Relaxed structures from a DFT study of a Si vacancy near the interface of SiO2 on Si(001) under 1.5% biaxial tension

They can include metastable forms and reference structures, such as a clean host or a free molecule. Learned potentials proposed many of the starting structures, and made any amorphous part.

A periodic cell (H6O69Si132, charge -2), relaxed in r2SCAN:
207
Lattice="11.0519 0 0 0 11.0519 0 0.5807 0.1501 29.684" pbc="T T T"
O 2.849 8.294 0.159
O 8.446 2.716 0.263
Si 1.695 7.192 0.629
Si 3.966 9.431 0.645
Si 1.307 1.266 0.72
Si 4.452 4.163 0.658
Si 9.293 9.229 0.718
Si 7.347 1.586 0.786
Si 7.582 7.482 0.761
Si 9.563 3.789 0.864
Si 2.868 5.483 1.863
Si 5.665 8.309 1.921
Si 8.438 5.575 1.956
Si 0.087 8.307 1.959
Si 2.847 11.042 1.981
Si 5.747 2.792 2.052
Si 8.418 10.985 2.068
Si 0.044 2.615 2.171
Si 4.285 1.369 3.307
Si 1.509 4.113 3.304
Si 4.296 6.847 3.258
Si 9.854 6.86 3.35
Si 1.463 9.672 3.349
Si 7.075 4.2 3.384
Si 6.949 9.681 3.38
Si 9.772 1.247 3.499
Si 2.891 8.241 4.619
Si 2.9 2.74 4.658
Si 8.41 2.742 4.723
Si 0.156 5.482 4.7
Si 5.638 5.515 4.705
Si 8.401 8.254 4.658
Si 5.615 11.056 4.728
Si 0.135 10.976 4.798
Si 1.533 1.359 6.048
Si 4.271 4.105 6.04
Si 1.535 6.871 6.026
Si 7.037 6.883 6.041
Si 4.242 9.625 6.023
Si 7.018 1.371 6.067
Si 9.822 4.098 6.05
Si 9.774 9.593 6.075
Si 0.144 2.722 7.399
Si 5.646 2.735 7.412
Si 2.887 5.481 7.387
Si 8.42 5.476 7.378
Si 11.181 8.223 7.395
Si 5.639 8.257 7.379
Si 2.887 11.01 7.389
Si 8.408 11.015 7.398
Si 4.272 1.334 8.74
Si 9.809 1.344 8.742
Si 9.807 6.833 8.736
Si 4.259 6.863 8.731
Si 1.496 9.635 8.738
Si 7.012 9.637 8.736
Si 1.513 4.097 8.757
Si 7.047 4.108 8.754
Si 8.401 8.216 10.042
Si 2.904 2.712 10.093
Si 8.432 2.713 10.103
Si 5.633 5.476 10.078
Si 11.181 5.466 10.109
Si 2.879 8.253 10.078
Si 5.638 11.009 10.093
Si 11.187 11.021 10.101
Si 7.012 1.347 11.435
Si 1.525 6.848 11.439
Si 7.004 6.863 11.412
Si 4.257 9.623 11.441
Si 9.775 9.597 11.374
Si 1.572 1.312 11.466
Si 4.292 4.075 11.452
Si 9.818 4.086 11.48
Si 11.131 8.226 12.734
Si 8.361 10.932 12.708
Si 5.599 2.65 12.836
Si 11.272 2.714 12.804
Si 8.324 5.445 12.763
Si 2.98 5.526 12.785
Si 5.625 8.235 12.778
Si 2.982 11.029 12.858
Si 9.817 1.229 13.941
Si 9.607 6.935 14.045
Si 1.536 4.243 14.135
Si 1.535 9.539 14.057
Si 6.991 4.052 14.168
Si 4.461 6.758 14.209
Si 6.939 9.649 14.153
Si 4.142 1.501 14.303
Si 8.469 2.575 15.291
Si 11.003 5.571 15.251
Si 11.185 10.936 15.313
Si 2.889 8.104 15.368
Si 8.279 8.235 15.491
Si 5.612 11.093 15.523
Si 5.746 5.141 15.934
O 1.112 1.013 16.045
O 4.212 4.545 16.227
Si 2.619 4.359 16.276
Si 10.136 3.738 16.445
Si 1.597 6.507 16.6
Si 4.117 9.621 16.69
Si 9.586 9.794 16.68
Si 7.453 1.063 16.807
Si 0.79 2.247 17.052
O 6.378 4.059 17.097
Si 6.98 6.988 17.103
O 8.534 10.938 17.229
O 2.161 3.125 17.295
H 3.202 10.467 17.52
H 9.698 4.165 17.789
O 10.216 9.02 17.995
O 1.092 7.132 18.052
O 7.238 1.904 18.225
Si 5.552 8.542 18.153
O 11.324 1.457 18.384
Si 6.782 3.448 18.5
Si 10.827 7.726 18.761
O 9.742 6.528 18.907
Si 8.17 6.085 19.046
O 6.184 9.854 18.983
O 7.902 4.459 19.152
O 4.897 7.602 19.362
O 5.569 3.355 19.586
Si 11.05 1.318 19.949
O 11.304 8.282 20.218
O 4.886 0.855 20.268
O 9.458 1.2 20.299
Si 5.787 10.566 20.38
O 0.668 10.979 20.5
Si 4.792 2.432 20.65
O 0.614 2.644 20.622
O 7.814 6.595 20.581
O 3.247 2.877 20.695
Si 4.657 7.866 20.934
O 1.725 5.025 21.103
Si 11.101 9.606 21.114
O 7.157 11.014 21.115
O 4.948 9.446 21.239
Si 8.722 0.202 21.347
Si 1.849 3.394 21.326
O 3.131 7.413 21.263
O 9.502 9.834 21.321
O 5.618 6.967 21.885
Si 2.398 6.185 22.015
Si 7.105 6.338 22
O 5.458 2.659 22.124
O 7.063 4.758 22.408
O 0.745 9.334 22.553
O 8.9 0.851 22.816
O 3.535 5.374 22.838
O 1.685 2.97 22.877
O 1.341 6.805 23.072
Si 6.297 3.547 23.173
O 7.847 7.124 23.216
H 2.125 3.463 23.575
Si 0.69 8.164 23.66
O 7.282 2.553 24.002
O 10.226 7.834 24.057
Si 8.195 1.225 24.202
O 5.325 4.227 24.29
Si 4.016 5.162 24.348
Si 8.768 7.366 24.513
O 7.307 10.987 24.699
O 2.783 4.353 25.045
O 4.281 6.596 25.038
O 1.462 8.654 24.985
O 9.41 1.562 25.228
O 8.892 5.954 25.324
O 8.169 8.56 25.457
O 5.625 8.896 25.454
H 2.95 10.634 25.527
Si 7.033 9.705 25.67
O 0.797 2.746 25.852
Si 4.718 7.715 26.127
Si 2.259 9.484 26.12
Si 10.349 2.279 26.328
Si 2.074 3.635 26.31
O 9.584 3.672 26.719
O 3.388 8.445 26.718
Si 9.149 5.245 26.759
O 3.203 2.7 26.992
O 5.424 4.188 27.107
O 5.567 6.881 27.247
O 1.208 10.056 27.228
O 7.002 10.345 27.163
O 1.637 4.818 27.306
O 10.594 1.143 27.479
O 5.427 1.466 27.456
O 10.35 6.083 27.486
O 7.753 5.351 27.567
Si 4.652 2.87 27.694
Si 6.163 5.472 27.808
Si 6.216 0.249 28.21
Si 11.267 10.892 28.214
Si 0.609 5.564 28.302
O 10.151 9.873 28.824
O 1.44 6.763 29.001
H 7.872 7.39 29.01
O 5.163 10.358 29.008
O 7.3 0.96 29.168
O 4.471 3.186 29.271
O 11.117 4.461 29.338
H 2.455 2.345 29.422
O 5.885 5.386 29.406
O 1.02 0.333 29.518

A periodic cell (H6O69Si132, charge -2), relaxed in r2SCAN:
207
Lattice="11.0519 0 0 0 11.0519 0 0.5807 0.1501 29.684" pbc="T T T"
O 2.851 8.291 0.162
O 8.449 2.714 0.267
Si 1.696 7.189 0.63
Si 3.968 9.43 0.646
Si 1.306 1.267 0.72
Si 4.445 4.165 0.657
Si 9.296 9.23 0.719
Si 7.347 1.586 0.786
Si 7.585 7.481 0.766
Si 9.565 3.79 0.866
Si 2.868 5.483 1.87
Si 5.667 8.308 1.925
Si 8.441 5.574 1.963
Si 0.089 8.305 1.961
Si 2.846 11.039 1.983
Si 5.745 2.793 2.051
Si 8.418 10.985 2.07
Si 0.049 2.617 2.175
Si 4.287 1.366 3.31
Si 1.514 4.111 3.313
Si 4.299 6.846 3.264
Si 7.076 4.197 3.389
Si 9.859 6.858 3.357
Si 1.465 9.668 3.354
Si 6.954 9.679 3.386
Si 9.776 1.245 3.501
Si 2.896 8.241 4.627
Si 2.907 2.737 4.668
Si 8.417 2.739 4.729
Si 0.162 5.48 4.709
Si 5.641 5.514 4.712
Si 8.406 8.252 4.667
Si 5.62 11.055 4.734
Si 0.139 10.973 4.804
Si 1.543 6.869 6.037
Si 4.248 9.624 6.032
Si 1.537 1.354 6.058
Si 7.026 1.367 6.075
Si 4.28 4.101 6.051
Si 9.829 4.094 6.06
Si 7.04 6.882 6.051
Si 9.779 9.59 6.086
Si 0.153 2.718 7.413
Si 5.663 2.734 7.423
Si 2.897 5.478 7.399
Si 8.425 5.472 7.386
Si 11.187 8.218 7.406
Si 5.645 8.258 7.392
Si 2.895 11.009 7.401
Si 8.414 11.012 7.412
Si 4.287 1.335 8.747
Si 9.81 6.824 8.745
Si 4.276 6.854 8.745
Si 1.507 9.626 8.747
Si 9.816 1.339 8.758
Si 1.525 4.093 8.772
Si 7.067 4.101 8.775
Si 7.018 9.636 8.756
Si 2.936 2.721 10.107
Si 8.453 2.709 10.138
Si 5.659 5.472 10.1
Si 11.178 5.453 10.12
Si 2.886 8.237 10.086
Si 8.404 8.204 10.057
Si 5.645 11.016 10.112
Si 11.198 11.014 10.109
Si 1.523 6.826 11.44
Si 4.268 9.606 11.439
Si 9.78 9.585 11.378
Si 1.591 1.318 11.452
Si 7.015 1.36 11.467
Si 4.319 4.087 11.486
Si 9.842 4.078 11.535
Si 7.022 6.853 11.45
Si 11.133 8.2 12.73
Si 8.366 10.922 12.707
Si 0.29 2.711 12.843
Si 8.351 5.449 12.83
Si 2.998 5.545 12.802
Si 5.609 8.207 12.792
Si 2.975 11.016 12.826
Si 5.624 2.676 12.898
Si 9.868 1.193 13.913
Si 1.526 9.528 14.02
Si 9.674 6.905 14.108
Si 6.945 9.623 14.134
Si 1.645 4.228 14.211
Si 4.474 6.727 14.244
Si 4.124 1.473 14.274
Si 7.078 4.03 14.277
Si 8.596 2.555 15.286
Si 11.091 5.539 15.335
Si 2.924 8.166 15.32
Si 11.149 10.853 15.303
Si 8.267 8.207 15.503
Si 5.619 11.096 15.469
O 1.111 0.888 16.03
O 4.512 4.062 16.237
Si 2.895 4.05 16.283
Si 5.989 4.835 16.279
Si 10.257 3.682 16.517
Si 1.615 6.694 16.623
Si 7.42 1.108 16.711
Si 4.127 9.665 16.662
Si 9.503 9.813 16.717
Si 0.881 2.117 17.056
O 2.556 5.441 17.105
Si 6.968 6.968 17.116
O 8.469 10.991 17.219
O 2.337 2.836 17.251
H 3.227 10.516 17.5
H 9.803 4.044 17.877
O 7.092 2.042 18.036
O 1.036 7.404 17.979
Si 5.525 8.547 18.128
O 10.062 9.121 18.107
Si 6.664 3.616 18.281
O 11.384 1.353 18.389
Si 10.77 7.83 18.785
O 9.76 6.561 18.889
O 6.191 9.853 18.943
O 7.865 4.516 19.003
Si 8.18 6.132 19.026
O 4.868 7.629 19.347
O 5.503 3.463 19.449
Si 11.068 1.318 19.954
O 4.922 0.919 20.157
O 9.468 1.209 20.269
O 11.28 8.319 20.252
Si 5.786 10.61 20.317
Si 4.803 2.5 20.537
O 0.616 2.682 20.563
O 3.246 2.899 20.648
O 7.841 6.585 20.58
O 0.676 11.009 20.584
Si 4.649 7.92 20.917
O 1.738 5.059 21.073
O 7.154 11.043 21.064
O 4.926 9.51 21.188
Si 11.089 9.634 21.166
Si 8.713 0.231 21.325
Si 1.854 3.425 21.279
O 3.131 7.46 21.27
O 9.489 9.861 21.349
O 5.636 7.04 21.861
O 5.498 2.715 22.004
Si 2.402 6.214 21.998
Si 7.108 6.378 21.996
O 7.05 4.806 22.424
O 0.726 9.345 22.602
O 8.879 0.893 22.789
O 1.681 2.991 22.826
O 3.543 5.407 22.82
Si 6.281 3.563 23.128
O 1.338 6.809 23.062
O 7.855 7.159 23.212
H 2.103 3.486 23.534
Si 0.691 8.153 23.684
O 7.248 2.559 23.969
O 10.235 7.81 24.094
Si 8.175 1.244 24.181
O 5.283 4.191 24.253
Si 4.003 5.163 24.33
Si 8.762 7.373 24.525
O 7.301 10.995 24.681
O 2.756 4.37 25.021
O 4.296 6.583 25.04
O 1.474 8.626 25.008
O 9.389 1.583 25.21
O 8.856 5.958 25.335
O 5.628 8.895 25.443
O 8.173 8.577 25.461
H 2.953 10.622 25.53
Si 7.029 9.717 25.66
O 0.79 2.746 25.837
Si 4.731 7.71 26.123
Si 2.268 9.472 26.132
Si 10.341 2.279 26.312
Si 2.064 3.642 26.291
O 9.585 3.674 26.718
O 3.404 8.439 26.726
Si 9.143 5.246 26.763
O 3.203 2.715 26.97
O 5.428 4.194 27.101
O 5.588 6.886 27.243
O 1.219 10.05 27.238
O 6.992 10.361 27.151
O 1.628 4.817 27.298
O 10.588 1.131 27.453
O 5.417 1.472 27.461
O 10.349 6.086 27.48
O 7.758 5.34 27.591
Si 4.646 2.881 27.686
Si 6.167 5.473 27.813
Si 6.211 0.256 28.209
Si 11.265 10.892 28.208
Si 0.607 5.564 28.298
O 10.152 9.873 28.824
O 1.443 6.759 29
H 7.875 7.387 29.015
O 5.165 10.359 29.01
O 7.299 0.963 29.166
O 4.46 3.199 29.262
O 11.113 4.464 29.337
H 2.463 2.344 29.426
O 5.876 5.392 29.408
O 1.008 0.35 29.513

A periodic cell (H6O69Si132, charge +2), relaxed in r2SCAN:
207
Lattice="11.0519 0 0 0 11.0519 0 0.5807 0.1501 29.684" pbc="T T T"
O 2.855 8.294 0.169
O 8.453 2.717 0.265
Si 4.446 4.163 0.638
Si 1.697 7.192 0.612
Si 3.977 9.429 0.627
Si 1.306 1.261 0.703
Si 7.581 7.475 0.747
Si 9.292 9.221 0.704
Si 7.353 1.584 0.764
Si 9.573 3.79 0.847
Si 2.866 5.483 1.852
Si 8.442 5.575 1.942
Si 0.087 8.307 1.946
Si 5.667 8.304 1.911
Si 5.749 2.794 2.035
Si 2.855 11.046 1.964
Si 8.42 10.983 2.053
Si 0.052 2.617 2.159
Si 4.294 6.844 3.24
Si 4.286 1.374 3.291
Si 1.508 4.115 3.289
Si 9.857 6.86 3.337
Si 1.467 9.676 3.326
Si 7.078 4.201 3.365
Si 6.95 9.681 3.362
Si 9.774 1.248 3.478
Si 2.893 2.742 4.645
Si 2.891 8.245 4.597
Si 8.4 8.256 4.64
Si 8.414 2.742 4.704
Si 0.158 5.48 4.686
Si 5.637 5.516 4.685
Si 5.615 11.057 4.709
Si 0.135 10.977 4.777
Si 1.52 1.36 6.035
Si 7.017 1.373 6.043
Si 4.266 4.109 6.019
Si 9.819 4.101 6.033
Si 1.536 6.876 6.004
Si 7.027 6.892 6.02
Si 4.239 9.629 6.001
Si 9.77 9.6 6.052
Si 8.406 5.481 7.347
Si 5.636 2.731 7.382
Si 11.186 2.725 7.392
Si 2.9 5.497 7.369
Si 11.174 8.223 7.361
Si 5.639 8.272 7.365
Si 2.879 11.007 7.367
Si 8.401 11.018 7.378
Si 4.27 1.322 8.713
Si 9.785 1.343 8.735
Si 1.524 4.109 8.72
Si 7.026 4.111 8.712
Si 9.785 6.848 8.696
Si 4.28 6.875 8.729
Si 1.493 9.62 8.707
Si 7.011 9.648 8.73
Si 11.16 5.474 10.035
Si 8.394 8.225 10.034
Si 2.927 2.725 10.053
Si 8.374 2.72 10.075
Si 5.672 5.493 10.077
Si 2.879 8.253 10.067
Si 5.628 11.015 10.097
Si 11.171 10.992 10.059
Si 1.544 1.328 11.362
Si 4.308 4.1 11.425
Si 9.772 4.118 11.381
Si 1.478 6.852 11.375
Si 7.044 6.867 11.446
Si 9.751 9.606 11.37
Si 6.97 1.37 11.46
Si 4.273 9.599 11.451
Si 11.164 2.689 12.63
Si 2.873 5.465 12.697
Si 11.131 8.217 12.709
Si 8.325 10.942 12.704
Si 8.438 5.489 12.797
Si 5.642 8.194 12.828
Si 2.923 11.04 12.77
Si 5.658 2.799 12.895
Si 9.774 1.274 13.9
Si 1.498 4.044 13.982
Si 1.444 9.631 13.989
Si 4.15 6.838 14.121
Si 4.324 1.321 14.227
Si 9.794 6.904 14.159
Si 6.998 9.61 14.168
Si 7.165 4.131 14.254
O 4.733 5.882 15.347
Si 2.872 8.365 15.347
Si 11.142 11.023 15.26
Si 2.556 2.422 15.367
Si 8.589 2.628 15.367
Si 11.198 5.375 15.38
Si 8.461 8.329 15.535
Si 5.711 11.035 15.6
O 1.193 1.227 15.832
Si 6.127 5.354 16.036
Si 1.451 6.94 16.479
Si 10.212 3.718 16.703
Si 7.448 1.176 16.818
Si 4.137 9.707 16.779
Si 9.617 9.962 16.797
O 2.401 2.841 16.988
Si 0.875 2.227 17.217
O 5.783 4.25 17.204
Si 7.172 7.187 17.175
O 8.536 11.088 17.298
H 3.216 10.603 17.541
O 1.01 7.389 17.949
H 9.754 4.161 18.026
O 7.055 2.104 18.106
O 10.163 9.179 18.126
Si 5.571 8.584 18.213
O 0.49 1.204 18.386
Si 6.54 3.601 18.502
O 7.768 4.597 18.924
O 9.777 6.597 18.922
Si 10.784 7.866 18.862
O 6.172 9.928 18.958
Si 8.19 6.181 19.095
O 4.955 7.603 19.368
O 5.509 3.434 19.71
Si 11.149 1.26 19.991
O 9.545 1.147 20.235
O 4.928 0.889 20.29
O 11.356 8.337 20.282
O 0.662 2.694 20.442
Si 5.819 10.598 20.412
O 7.862 6.565 20.63
O 0.776 10.992 20.648
Si 4.782 2.439 20.771
O 3.229 2.834 20.799
O 1.764 5.057 21.042
Si 4.689 7.864 20.964
O 7.231 11.009 21.058
O 3.162 7.415 21.245
O 4.994 9.448 21.225
Si 1.817 3.435 21.32
Si 11.173 9.628 21.264
Si 8.779 0.228 21.364
O 9.574 9.865 21.406
O 5.653 6.954 21.876
Si 2.436 6.181 22.018
Si 7.125 6.312 22.065
O 5.482 2.628 22.209
O 7.076 4.727 22.416
O 0.814 9.31 22.669
O 8.903 0.966 22.777
O 1.471 3.038 22.834
O 3.567 5.347 22.815
O 1.379 6.779 23.073
Si 6.321 3.544 23.252
O 7.854 7.114 23.251
H 1.917 3.454 23.582
Si 0.72 8.096 23.746
O 10.241 7.763 24.047
O 7.303 2.561 24.079
Si 8.227 1.229 24.221
O 5.34 4.256 24.324
Si 4.006 5.16 24.356
Si 8.786 7.337 24.557
O 7.366 10.955 24.651
O 2.765 4.332 25.009
O 4.251 6.605 25.026
O 1.458 8.534 25.095
O 9.455 1.528 25.228
O 8.879 5.917 25.345
O 5.667 8.872 25.413
O 8.214 8.552 25.477
H 2.905 10.588 25.473
Si 7.064 9.692 25.652
O 0.811 2.735 25.845
Si 4.749 7.712 26.113
Si 2.278 9.451 26.156
Si 10.374 2.259 26.338
Si 2.083 3.627 26.303
O 9.595 3.641 26.737
O 3.453 8.464 26.746
Si 9.155 5.212 26.781
O 3.216 2.698 26.98
O 5.438 4.176 27.113
O 7.01 10.354 27.134
O 5.609 6.865 27.213
O 1.656 4.816 27.298
O 1.253 10.042 27.276
O 10.624 1.13 27.494
O 5.431 1.46 27.459
O 10.358 6.066 27.487
O 7.773 5.319 27.609
Si 4.658 2.863 27.689
Si 6.179 5.461 27.805
Si 6.228 0.243 28.191
Si 11.282 10.876 28.226
Si 0.626 5.559 28.289
O 10.154 9.855 28.821
O 1.449 6.764 28.993
H 7.863 7.382 29.001
O 5.188 10.346 29.005
O 7.313 0.947 29.161
O 4.465 3.178 29.272
O 11.144 4.465 29.347
H 2.44 2.328 29.387
O 5.87 5.397 29.405
O 0.995 0.308 29.566

A periodic cell (H6O69Si132), relaxed in r2SCAN:
207
Lattice="11.0519 0 0 0 11.0519 0 0.5807 0.1501 29.684" pbc="T T T"
O 2.846 8.309 0.168
O 8.443 2.731 0.266
Si 1.691 7.204 0.62
Si 3.968 9.444 0.638
Si 1.304 1.278 0.713
Si 4.447 4.17 0.651
Si 9.292 9.237 0.715
Si 7.347 1.596 0.776
Si 7.578 7.493 0.757
Si 9.563 3.804 0.856
Si 2.862 5.495 1.855
Si 5.661 8.321 1.918
Si 2.849 0.009 1.976
Si 5.746 2.806 2.049
Si 8.437 5.59 1.952
Si 0.084 8.319 1.955
Si 8.415 10.998 2.062
Si 0.042 2.63 2.165
Si 4.287 6.86 3.247
Si 4.279 1.391 3.307
Si 1.5 4.131 3.297
Si 9.85 6.877 3.349
Si 1.459 9.69 3.339
Si 7.072 4.217 3.378
Si 6.943 9.699 3.373
Si 9.766 1.264 3.49
Si 2.886 8.26 4.609
Si 5.61 0.023 4.723
Si 2.886 2.765 4.658
Si 8.407 2.758 4.717
Si 0.152 5.497 4.697
Si 5.63 5.534 4.694
Si 8.393 8.275 4.652
Si 0.127 10.993 4.788
Si 1.512 1.379 6.043
Si 4.258 4.137 6.035
Si 9.813 4.117 6.045
Si 1.528 6.894 6.018
Si 7.019 6.911 6.031
Si 4.231 9.648 6.015
Si 7.01 1.393 6.06
Si 9.76 9.62 6.067
Si 11.182 2.741 7.404
Si 5.628 2.757 7.395
Si 2.889 5.523 7.391
Si 8.399 5.498 7.356
Si 11.167 8.244 7.376
Si 5.63 8.292 7.377
Si 2.87 11.031 7.378
Si 8.394 11.039 7.399
Si 4.258 1.352 8.724
Si 1.522 4.12 8.735
Si 7.019 4.136 8.73
Si 9.782 6.859 8.705
Si 1.479 9.652 8.72
Si 6.999 9.666 8.747
Si 9.783 1.364 8.754
Si 4.264 6.916 8.752
Si 11.16 5.484 10.045
Si 8.389 8.235 10.037
Si 2.916 2.739 10.08
Si 8.378 2.746 10.091
Si 5.648 5.516 10.081
Si 2.866 8.309 10.093
Si 5.613 11.047 10.104
Si 11.168 11.019 10.088
Si 1.544 1.346 11.41
Si 4.299 4.125 11.444
Si 9.788 4.124 11.41
Si 1.477 6.872 11.373
Si 7.027 6.882 11.44
Si 9.748 9.608 11.377
Si 6.967 1.39 11.459
Si 4.234 9.694 11.491
Si 11.181 2.703 12.689
Si 2.86 5.498 12.708
Si 11.124 8.216 12.711
Si 8.317 10.951 12.695
Si 8.428 5.505 12.781
Si 5.619 8.254 12.782
Si 2.905 0.072 12.893
Si 5.66 2.808 12.896
Si 9.797 1.227 13.902
Si 1.482 4.116 14.035
Si 1.451 9.586 14.012
Si 4.169 6.902 14.087
Si 9.754 6.907 14.146
Si 7.204 4.097 14.232
Si 6.938 9.661 14.153
Si 4.249 1.561 14.35
O 4.916 5.984 15.237
Si 8.6 2.576 15.344
Si 11.101 10.914 15.282
Si 11.151 5.437 15.361
Si 2.806 8.267 15.384
Si 8.381 8.316 15.486
Si 3.014 3.309 15.647
Si 5.648 11.105 15.585
O 1.112 0.917 15.968
Si 6.201 5.342 16.003
Si 10.274 3.652 16.596
Si 1.731 6.553 16.612
Si 4.125 9.665 16.726
Si 9.579 9.864 16.747
Si 7.459 1.12 16.805
Si 0.891 2.08 17.079
O 2.379 2.768 17.094
O 5.816 4.234 17.171
Si 7.197 7.155 17.174
O 8.521 11.008 17.306
H 3.243 10.504 17.593
H 9.807 4.046 17.94
O 1.122 7.21 17.995
O 10.205 9.034 18.023
O 7.074 2.068 18.095
Si 5.571 8.559 18.164
O 0.412 1.28 18.404
Si 6.567 3.571 18.462
Si 10.87 7.753 18.783
O 7.787 4.56 18.92
O 9.834 6.504 18.923
O 6.173 9.891 18.955
Si 8.242 6.139 19.061
O 4.939 7.592 19.341
O 5.516 3.41 19.67
Si 11.108 1.273 19.976
O 11.362 8.304 20.224
O 4.919 0.869 20.277
O 9.504 1.15 20.257
Si 5.807 10.573 20.387
O 0.621 2.663 20.552
O 7.893 6.538 20.605
O 0.729 10.978 20.609
Si 4.779 2.427 20.724
O 3.227 2.825 20.775
Si 4.689 7.849 20.927
O 1.756 5.029 21.078
O 7.199 10.992 21.08
O 3.168 7.392 21.245
O 4.976 9.432 21.217
Si 11.145 9.594 21.18
Si 8.76 0.188 21.345
Si 1.822 3.402 21.339
O 9.541 9.817 21.344
O 5.667 6.947 21.845
Si 2.438 6.167 22.017
Si 7.141 6.307 22.021
O 5.473 2.633 22.175
O 7.084 4.727 22.407
O 0.771 9.29 22.608
O 8.915 0.876 22.791
O 3.577 5.348 22.826
O 1.56 3.014 22.879
O 1.39 6.777 23.082
Si 6.322 3.534 23.213
O 7.863 7.108 23.226
H 2.024 3.465 23.592
Si 0.716 8.108 23.707
O 7.313 2.545 24.031
O 10.25 7.757 24.069
Si 8.229 1.214 24.204
O 5.354 4.233 24.313
Si 4.031 5.153 24.354
Si 8.781 7.336 24.536
O 7.35 10.966 24.68
O 2.791 4.342 25.033
O 4.284 6.595 25.031
O 1.466 8.59 25.042
O 9.452 1.54 25.218
O 8.865 5.92 25.338
O 5.655 8.882 25.434
O 8.201 8.549 25.463
H 2.935 10.608 25.504
Si 7.059 9.693 25.663
O 0.813 2.747 25.854
Si 4.745 7.71 26.119
Si 2.276 9.462 26.139
Si 10.371 2.267 26.329
Si 2.088 3.636 26.312
O 9.59 3.649 26.729
O 3.429 8.449 26.732
Si 9.152 5.22 26.772
O 3.215 2.701 26.995
O 5.437 4.185 27.115
O 5.602 6.875 27.231
O 7.011 10.345 27.153
O 1.657 4.823 27.308
O 1.239 10.043 27.257
O 10.617 1.134 27.482
O 5.437 1.466 27.455
O 10.359 6.072 27.472
O 7.772 5.329 27.607
Si 4.662 2.868 27.696
Si 6.178 5.468 27.813
Si 6.228 0.248 28.2
Si 11.283 10.885 28.219
Si 0.62 5.569 28.292
O 10.158 9.871 28.826
O 1.439 6.776 28.995
H 7.865 7.398 29.009
O 5.176 10.361 29.007
O 7.308 0.959 29.166
O 4.478 3.18 29.277
O 11.127 4.476 29.343
H 2.443 2.356 29.41
O 5.875 5.399 29.411
O 1.016 0.328 29.54
